Relaxed structures from a DFT study of interstitial H in amorphous In-Ga-Zn oxide (In:Ga:Zn = 3:1:1)

They can include metastable forms and reference structures, such as a clean host or a free molecule. Learned potentials proposed many of the starting structures, and made any amorphous part.

A periodic cell (Ga14HIn42O98Zn14, charge -1), relaxed in HSE06:
169
Lattice="13.0672 0 0 0 13.0672 0 0 0 13.0672" pbc="T T T"
O 4.247 11.174 0.02
O 3.62 5.389 0.106
Ga 5.457 2.018 0.187
Ga 0.033 8.665 0.319
Ga 12.536 3.808 0.444
O 0.214 10.437 0.415
O 6.561 9.415 0.46
O 1.214 3.072 0.746
O 6.92 2.946 0.78
O 6.637 6.521 0.87
O 11.937 2 0.966
In 2.496 7.149 1.03
O 9.29 1.23 1.247
In 7.989 8.13 1.285
In 4.658 9.546 1.3
O 2.485 0.245 1.402
O 9.193 4.376 1.431
Zn 4.257 12.45 1.417
O 5.596 0.721 1.452
In 9.752 11.199 1.542
In 2.854 3.998 1.591
In 0.366 12.234 1.635
In 7.208 4.774 1.672
O 11.916 4.918 1.812
O 0.53 7.886 1.863
O 9.683 9.201 2.005
O 11.31 12.411 2.091
In 7.493 0.878 2.161
Ga 10.894 1.152 2.216
O 2.092 5.693 2.445
O 7.932 11.835 2.372
O 3.182 8.557 2.529
Ga 10.116 5.274 2.736
O 4.963 11.076 2.785
O 8.704 6.758 2.863
O 3.627 2.84 3.082
In 0.106 6.152 3.061
O 6.831 8.799 3.083
Zn 1.194 9.241 3.127
Ga 6.792 10.622 3.17
O 0.937 11.062 3.249
O 0.428 0.702 3.261
In 2.463 1.141 3.342
O 6.504 4.807 3.544
O 11.178 6.501 3.844
O 10.938 1.909 3.863
In 9.844 8.314 3.964
O 7.597 1.54 4.066
In 6.907 6.841 4.237
O 9.514 4.422 4.349
O 1.01 7.716 4.439
H 9.275 10.38 4.352
In 12.88 2.421 4.477
O 0.195 4.532 4.513
In 3.107 7.822 4.629
Zn 0.252 12.171 4.63
O 3.653 0.209 4.726
Zn 4.274 3.049 4.845
In 7.575 3.599 4.902
O 4.923 6.987 4.859
In 4.367 11.383 4.898
O 6.525 11.191 4.951
O 11.341 9.162 5.119
Zn 7.322 13.047 5.163
O 1.682 2.018 5.26
O 3.221 9.756 5.353
In 11.147 5.069 5.503
O 11.725 12.73 5.539
O 8.128 7.993 5.594
In 10.416 10.979 5.746
In 10.266 1.359 5.835
O 5.827 2.806 5.901
Zn 12.773 8.168 5.904
O 9.101 12.728 5.911
O 3.369 4.229 6.086
O 6.929 5.479 6.074
O 11.643 3.084 6.18
In 1.387 5.091 6.168
Zn 7.24 9.672 6.192
O 1.12 11.972 6.435
In 2.453 0.617 6.629
In 4.798 5.847 6.589
O 12.622 6.218 6.584
O 2.662 6.741 6.577
O 8.407 2.55 6.667
O 6.653 0.122 7.055
In 2.343 10.344 7.149
O 3.691 11.943 7.086
O 8.781 10.335 7.213
Ga 6.617 1.958 7.301
O 9.924 5.575 7.26
In 7.941 6.655 7.411
O 0.739 9.035 7.421
O 5.871 10.071 7.52
In 12.473 12.686 7.605
Zn 9.274 3.863 7.726
O 11.296 11.008 7.686
Zn 8.401 12.218 7.664
O 11 1.147 7.902
Zn 12.4 2.633 7.948
Zn 5.426 11.919 7.908
O 0.765 1.211 8.043
O 3.618 1.846 7.959
Ga 3.274 3.658 7.955
O 1.486 4.119 8.09
O 5.652 7.251 8.11
Zn 1.82 7.468 8.189
O 11.139 8.301 8.255
O 4.65 4.78 8.395
In 11.656 6.274 8.459
Ga 9.588 9.288 8.489
O 3.175 8.9 8.644
Ga 5.055 8.919 8.647
O 8.472 7.903 8.948
In 12.479 9.804 8.853
O 6.333 2.147 9.115
O 7.382 5.345 9.172
O 11.996 4.084 9.258
O 0.516 6.651 9.439
O 8.59 12.849 9.417
Zn 9.878 1.271 9.49
O 9.436 3.18 9.465
O 0.281 11.832 9.53
Ga 5.522 5.992 9.589
O 5.181 12.566 9.716
Zn 1.161 0.553 9.823
In 4.262 1.505 9.893
O 9.831 10.183 10.087
In 0.861 3.953 10.17
O 2.967 3.396 10.368
In 7.375 3.549 10.357
O 10.731 6.152 10.412
O 5.111 9.65 10.416
Ga 10.516 4.258 10.596
O 3.93 6.57 10.592
In 6.98 0.28 10.674
In 8.509 6.627 10.701
O 10.645 0.18 10.931
O 6.516 7.324 10.898
O 12.489 9.386 10.869
O 2.776 0.339 10.965
O 0.509 2.001 11.035
In 3.069 8.43 10.992
O 2.345 10.342 10.984
Ga 9.44 11.794 10.964
In 4.019 11.53 11.108
O 5.621 4.612 11.232
In 12.755 6.758 11.343
O 8.112 1.885 11.462
In 6.938 9.485 11.509
In 0.514 11.117 11.518
O 7.622 11.492 11.468
O 5.412 1.278 11.613
O 8.76 4.695 11.568
Ga 3.868 4.234 11.704
In 10.532 9.185 11.82
O 0.178 4.849 11.977
In 11.889 1.22 12.098
O 11.021 3.248 12.076
O 8.694 8.247 12.142
O 1.368 7.752 12.323
In 5.302 6.601 12.407
O 10.172 11.059 12.608
In 1.976 1.414 12.699
O 0.377 12.937 12.671
O 11.629 7.742 12.814
O 3.785 2.792 13.041
In 9.065 2.924 13
O 3.986 8.15 12.951

A periodic cell (Ga14HIn42O98Zn14, charge -1), relaxed in r2SCAN:
169
Lattice="13.0672 0 0 0 13.0672 0 0 0 13.0672" pbc="T T T"
O 4.263 11.174 0.006
O 3.606 5.388 0.108
Ga 5.464 1.996 0.189
Ga 12.56 3.81 0.435
Ga 0.018 8.66 0.366
O 0.185 10.437 0.43
O 6.573 9.442 0.47
O 6.955 2.903 0.761
O 1.237 3.08 0.76
O 6.653 6.515 0.86
O 11.951 2.009 0.956
In 2.497 7.15 1.041
O 9.313 1.167 1.194
In 8.011 8.132 1.252
In 4.655 9.544 1.3
O 2.513 0.226 1.385
O 9.221 4.302 1.436
Zn 4.277 12.439 1.415
O 5.597 0.722 1.484
In 9.77 11.234 1.509
In 2.887 3.999 1.609
In 7.236 4.756 1.649
In 0.374 12.239 1.645
O 11.93 4.923 1.793
O 0.531 7.869 1.896
O 9.72 9.213 1.952
In 7.515 0.889 2.162
Ga 10.899 1.187 2.216
O 11.317 12.432 2.151
O 7.95 11.835 2.382
O 2.144 5.696 2.507
O 3.173 8.572 2.531
Ga 10.148 5.238 2.708
O 8.728 6.729 2.798
O 4.985 11.071 2.789
O 3.717 2.83 3.065
In 0.136 6.102 3.078
O 6.879 8.779 3.081
O 0.471 0.708 3.209
Zn 1.143 9.23 3.183
Ga 6.814 10.602 3.156
In 2.497 1.162 3.319
O 0.87 11.045 3.297
O 6.5 4.786 3.521
O 10.886 2.04 3.816
O 11.201 6.505 3.803
In 9.872 8.267 3.884
O 7.719 1.503 4.092
In 6.935 6.818 4.221
H 9.245 10.302 4.296
O 9.495 4.484 4.352
O 1.013 7.687 4.457
In 12.844 2.258 4.609
O 0.137 4.462 4.554
In 3.118 7.811 4.616
O 3.688 0.213 4.713
Zn 0.281 12.224 4.655
Zn 4.294 3.022 4.852
In 7.593 3.603 4.906
O 4.958 7.018 4.857
In 4.394 11.374 4.908
O 11.388 9.125 5.04
O 6.574 11.155 4.954
Zn 7.4 12.981 5.132
O 1.748 2.053 5.252
O 3.212 9.754 5.347
In 11.166 5.126 5.479
O 12.083 0.324 5.565
O 8.169 7.963 5.595
In 10.32 10.79 5.734
In 10.212 1.408 5.799
O 5.855 2.761 5.885
Zn 12.798 8.174 5.921
O 9.24 12.642 5.852
O 3.397 4.225 6.07
In 1.4 5.075 6.144
O 6.927 5.453 6.056
Zn 7.223 9.595 6.187
O 11.452 3.195 6.332
O 1.136 11.972 6.452
In 2.489 0.619 6.615
In 4.804 5.851 6.581
O 12.655 6.251 6.587
O 2.678 6.739 6.577
O 8.447 2.532 6.661
O 6.749 0.09 7.025
O 3.734 11.937 7.079
In 2.348 10.341 7.159
O 8.774 10.301 7.22
Ga 6.669 1.935 7.287
O 9.945 5.594 7.272
In 7.977 6.571 7.422
O 0.73 9.029 7.438
O 5.879 10.055 7.498
O 11.39 11.079 7.475
Zn 9.652 3.716 7.612
Zn 8.489 12.223 7.639
In 12.485 12.801 7.596
O 3.663 1.841 7.932
Ga 3.288 3.649 7.944
Zn 5.484 11.914 7.88
O 10.954 1.187 7.966
Zn 12.398 2.644 7.995
O 0.804 1.279 8.074
O 1.498 4.119 8.075
O 5.642 7.246 8.105
Zn 1.813 7.453 8.182
O 11.127 8.334 8.184
O 4.676 4.754 8.392
In 11.669 6.297 8.455
Ga 9.544 9.234 8.509
O 3.17 8.882 8.642
Ga 5.051 8.914 8.634
In 12.431 9.874 8.82
O 8.425 7.891 8.969
O 6.359 2.109 9.101
O 7.348 5.378 9.201
O 12.001 4.122 9.267
O 9.444 3.243 9.429
O 0.553 6.605 9.446
O 8.623 12.831 9.395
O 0.22 11.859 9.529
Zn 9.839 1.324 9.558
Ga 5.504 5.991 9.586
O 5.196 12.557 9.679
Zn 1.167 0.568 9.834
In 4.279 1.507 9.883
O 9.962 10.219 10.017
In 0.886 4.004 10.162
In 7.399 3.554 10.302
O 2.988 3.384 10.35
O 10.728 6.197 10.418
O 5.086 9.657 10.399
In 6.992 0.256 10.641
Ga 10.521 4.292 10.594
O 3.908 6.537 10.59
In 8.488 6.623 10.724
O 12.514 9.329 10.833
O 10.664 0.185 10.919
O 2.783 0.334 10.946
O 6.494 7.351 10.911
Ga 9.475 11.795 10.935
O 0.535 2.029 11.04
In 3.049 8.424 10.975
O 2.323 10.35 10.96
In 4.011 11.534 11.087
O 5.633 4.599 11.245
In 12.761 6.79 11.345
O 8.173 1.861 11.381
O 7.66 11.465 11.441
In 6.907 9.484 11.504
In 0.488 11.106 11.518
O 5.428 1.233 11.621
O 8.761 4.69 11.582
Ga 3.871 4.232 11.697
In 10.556 9.181 11.805
O 0.202 4.873 11.993
In 11.908 1.227 12.087
O 11.039 3.26 12.055
O 8.701 8.272 12.123
O 1.364 7.772 12.345
In 5.292 6.587 12.412
O 10.228 11.076 12.574
In 1.993 1.418 12.697
O 0.389 12.933 12.665
O 11.617 7.736 12.847
O 3.987 8.156 12.938
O 3.801 2.786 13.034
In 9.085 2.887 12.967

A periodic cell (Ga14HIn42O98Zn14, charge -1), relaxed in HSE06:
169
Lattice="13.0672 0 0 0 13.0672 0 0 0 13.0672" pbc="T T T"
O 4.277 11.173 0.001
O 3.61 5.381 0.099
Ga 5.488 2.009 0.176
Ga 0.031 8.655 0.338
Ga 12.562 3.802 0.431
O 0.192 10.43 0.418
O 6.565 9.427 0.487
O 1.244 3.071 0.73
O 6.947 2.946 0.754
O 6.652 6.511 0.848
O 11.957 2.007 0.95
In 2.492 7.142 1.034
O 9.303 1.222 1.212
In 7.998 8.122 1.268
In 4.644 9.547 1.292
O 2.532 0.231 1.383
O 5.642 0.713 1.441
O 9.216 4.344 1.412
Zn 4.299 12.445 1.405
In 9.777 11.204 1.534
In 2.878 3.99 1.59
In 0.357 12.23 1.643
In 7.238 4.772 1.659
O 11.939 4.91 1.793
O 0.528 7.855 1.869
O 9.701 9.198 1.981
O 11.301 12.441 2.122
In 7.529 0.867 2.166
Ga 10.897 1.197 2.208
O 7.961 11.82 2.386
O 2.118 5.679 2.463
O 3.168 8.565 2.523
Ga 10.148 5.231 2.709
O 8.721 6.73 2.819
O 4.993 11.059 2.78
O 3.689 2.843 3.066
In 0.135 6.093 3.071
O 6.882 8.77 3.095
Zn 1.156 9.221 3.143
O 0.486 0.701 3.198
Ga 6.817 10.591 3.159
In 2.502 1.161 3.31
O 0.824 11.03 3.281
O 6.527 4.794 3.53
O 10.91 2.017 3.824
O 11.205 6.485 3.799
In 9.865 8.244 3.892
O 7.701 1.492 4.082
In 6.924 6.819 4.243
O 9.507 4.466 4.346
H 9.237 10.309 4.317
O 1.023 7.684 4.436
In 12.859 2.249 4.606
O 0.148 4.46 4.572
In 3.118 7.822 4.618
O 3.666 0.185 4.689
Zn 0.305 12.232 4.652
Zn 4.293 3.058 4.848
In 7.601 3.597 4.902
O 4.937 6.996 4.853
O 6.565 11.155 4.949
In 4.402 11.374 4.893
O 11.353 9.096 5.06
Zn 7.425 12.974 5.145
O 1.754 2.033 5.241
O 3.231 9.758 5.339
In 11.171 5.113 5.476
O 12.115 0.347 5.574
O 8.152 7.955 5.61
In 10.239 1.395 5.806
In 10.303 10.757 5.764
O 5.864 2.758 5.871
Zn 12.807 8.167 5.901
O 9.265 12.639 5.865
O 3.387 4.24 6.077
O 6.913 5.457 6.067
In 1.39 5.088 6.166
Zn 7.221 9.598 6.208
O 11.447 3.189 6.335
O 1.154 11.978 6.447
In 2.498 0.619 6.606
O 8.458 2.529 6.642
In 4.793 5.87 6.596
O 12.641 6.247 6.585
O 2.662 6.748 6.574
O 6.763 0.094 7.033
In 2.361 10.351 7.138
O 3.74 11.944 7.058
O 8.777 10.3 7.246
Ga 6.683 1.939 7.274
O 9.95 5.583 7.265
In 7.986 6.546 7.423
O 0.732 9.059 7.414
O 5.886 10.063 7.526
O 11.411 11.084 7.469
Zn 9.676 3.696 7.61
In 12.503 12.799 7.588
Zn 8.502 12.23 7.654
O 3.645 1.847 7.941
Ga 3.283 3.655 7.939
Zn 5.479 11.925 7.883
O 10.967 1.172 7.972
Zn 12.403 2.634 7.993
O 0.812 1.271 8.072
O 1.501 4.13 8.091
O 5.622 7.258 8.115
Zn 1.811 7.489 8.179
O 11.123 8.35 8.21
O 4.649 4.777 8.393
In 11.659 6.313 8.451
Ga 9.534 9.225 8.535
O 3.166 8.924 8.634
Ga 5.044 8.924 8.651
In 12.443 9.875 8.808
O 8.442 7.855 8.96
O 6.359 2.128 9.081
O 7.332 5.382 9.205
O 12.015 4.109 9.274
O 9.45 3.232 9.428
O 0.514 6.673 9.429
O 8.615 12.834 9.416
O 0.233 11.859 9.526
Zn 9.851 1.309 9.566
Ga 5.495 6.001 9.587
O 5.192 12.567 9.69
Zn 1.174 0.556 9.834
In 4.28 1.508 9.876
O 9.902 10.214 10.043
In 0.881 3.952 10.173
In 7.4 3.56 10.288
O 2.981 3.38 10.37
O 10.733 6.182 10.406
O 5.091 9.663 10.417
In 6.988 0.271 10.646
Ga 10.523 4.285 10.588
O 3.921 6.588 10.586
In 8.481 6.625 10.731
O 12.49 9.39 10.824
O 6.503 7.364 10.927
O 10.636 0.184 10.967
O 2.795 0.339 10.954
O 0.527 2.002 11.046
In 3.062 8.443 10.996
O 2.336 10.356 10.986
Ga 9.447 11.793 10.966
In 4.018 11.538 11.091
O 5.621 4.614 11.232
In 12.766 6.763 11.334
O 8.146 1.886 11.39
O 7.629 11.478 11.449
In 6.907 9.489 11.531
In 0.496 11.109 11.514
O 5.434 1.275 11.598
O 8.761 4.695 11.558
Ga 3.882 4.206 11.711
In 10.55 9.184 11.799
O 0.198 4.856 11.973
In 11.907 1.222 12.095
O 11.028 3.252 12.055
O 8.703 8.269 12.132
O 1.368 7.761 12.328
In 5.29 6.587 12.405
O 10.182 11.05 12.598
In 1.996 1.399 12.702
O 0.389 12.925 12.673
O 11.634 7.743 12.802
O 3.813 2.778 13.045
In 9.069 2.912 12.962
O 3.984 8.144 12.955
